Relaxed structures: P63/mmc MoS2(0001) on P63mc BeO(0001)A

3 cells of MoS2(0001) on 4 of BeO(0001)A, with [01-10] along [11-20]; the film is strained by −2.2% and −2.2% in the plane and +1.7% along its normal. The learned potential PET-MAD placed the film on the substrate, for up to three pairs of terminations. DFT then relaxed up to 6 Å on each side of the interface, with the rest of the substrate held and the rest of the film rigid, and the same atoms of each slab alone.

The strained slab of P63/mmc MoS2(0001) alone (12 Mo and 24 S atoms), relaxed in r2SCAN+rVV10:
36
Lattice="5.3774 0 0 -2.6887 4.657 0 0 0 35.84" pbc="T T F"
S -0.429 0.81 6.996
S 2.26 2.363 6.995
S -0.43 3.915 6.995
Mo 1.362 0.809 8.571
Mo -1.326 2.361 8.571
Mo 1.362 3.914 8.571
S -0.431 0.812 10.146
S 2.257 2.364 10.146
S -0.431 3.916 10.146
S 1.362 0.806 13.192
S -1.327 2.358 13.192
S 1.362 3.91 13.192
Mo -0.432 0.806 14.768
Mo 2.257 2.358 14.768
Mo -0.432 3.91 14.768
S 1.361 0.806 16.345
S -1.328 2.359 16.345
S 1.361 3.911 16.345
S -0.432 0.807 19.494
S 2.257 2.36 19.494
S -0.432 3.912 19.494
Mo 1.361 0.806 21.07
Mo -1.327 2.358 21.07
Mo 1.361 3.911 21.07
S -0.431 0.806 22.646
S 2.258 2.358 22.646
S -0.431 3.911 22.646
S 1.36 0.805 25.693
S -1.329 2.357 25.693
S 1.36 3.91 25.693
Mo -0.434 0.803 27.269
Mo 2.255 2.356 27.269
Mo -0.434 3.908 27.269
S 1.36 0.805 28.845
S -1.329 2.357 28.845
S 1.36 3.909 28.845

The interface (36 Be, 12 Mo, 36 O and 24 S atoms), relaxed in r2SCAN+rVV10:
108
Lattice="5.3774 0 0 -2.6887 4.657 0 0 0 57.6" pbc="T T F"
O 1.344 0.777 7.235
O -0.002 3.108 7.235
O 2.69 3.108 7.234
Be -1.345 3.884 7.638
Be 0.241 1.694 7.755
Be 2.448 1.693 7.752
Be 1.344 3.609 7.75
O -0.014 1.545 9.331
O 2.703 1.545 9.331
O 1.344 3.898 9.33
O -1.345 3.882 9.38
Be 1.344 0.745 9.888
Be 4.033 0.777 9.885
Be -0.028 3.122 9.888
Be 2.716 3.122 9.888
O 1.344 0.776 11.523
O 4.033 0.776 11.523
O 0 3.105 11.523
O 2.689 3.105 11.523
Be 0 1.552 12.056
Be 2.689 1.552 12.056
Be -1.344 3.881 12.056
Be 1.344 3.881 12.056
O 0 1.552 13.706
O 2.689 1.552 13.706
O -1.344 3.881 13.706
O 1.344 3.881 13.706
Be 1.344 0.776 14.239
Be 4.033 0.776 14.239
Be 0 3.105 14.239
Be 2.689 3.105 14.239
O 1.344 0.776 15.889
O 4.033 0.776 15.889
O 0 3.105 15.889
O 2.689 3.105 15.889
Be 0 1.552 16.422
Be 2.689 1.552 16.422
Be -1.344 3.881 16.422
Be 1.344 3.881 16.422
O 0 1.552 18.072
O 2.689 1.552 18.072
O -1.344 3.881 18.072
O 1.344 3.881 18.072
Be 1.344 0.776 18.605
Be 4.033 0.776 18.605
Be 0 3.105 18.605
Be 2.689 3.105 18.605
O 1.344 0.776 20.255
O 4.033 0.776 20.255
O 0 3.105 20.255
O 2.689 3.105 20.255
Be 0 1.552 20.788
Be 2.689 1.552 20.788
Be -1.344 3.881 20.788
Be 1.344 3.881 20.788
O -0.016 1.543 22.441
O 2.705 1.543 22.441
O -1.344 3.881 22.398
O 1.344 3.899 22.441
Be 1.345 0.792 22.926
Be 0.013 3.097 22.926
Be 2.676 3.097 22.926
Be 4.033 0.776 23.119
O 1.345 0.735 24.531
O -0.036 3.126 24.531
O 2.725 3.126 24.531
Be -1.344 3.881 24.724
O 4.033 0.776 24.977
Be 0.192 1.663 25.299
Be 2.497 1.663 25.299
Be 1.344 3.659 25.299
O 1.344 2.329 26.273
S 0.444 0.77 28.602
S 3.154 2.338 28.601
S 0.442 3.901 28.602
Mo 2.241 0.787 30.178
Mo -0.442 2.336 30.178
Mo 2.241 3.886 30.178
S 0.449 0.781 31.757
S 3.142 2.336 31.757
S 0.448 3.891 31.757
S 2.244 0.785 34.873
S -0.445 2.337 34.873
S 2.244 3.89 34.873
Mo 0.45 0.785 36.45
Mo 3.139 2.337 36.45
Mo 0.45 3.889 36.45
S 2.243 0.786 38.026
S -0.446 2.338 38.026
S 2.243 3.89 38.026
S 0.45 0.786 41.175
S 3.139 2.339 41.175
S 0.45 3.891 41.175
Mo 2.243 0.785 42.751
Mo -0.445 2.337 42.751
Mo 2.243 3.89 42.751
S 0.451 0.785 44.327
S 3.14 2.338 44.327
S 0.451 3.89 44.327
S 2.242 0.784 47.374
S -0.446 2.336 47.374
S 2.242 3.889 47.374
Mo 0.448 0.782 48.95
Mo 3.137 2.335 48.95
Mo 0.448 3.887 48.95
S 2.242 0.784 50.526
S -0.446 2.336 50.526
S 2.242 3.889 50.526
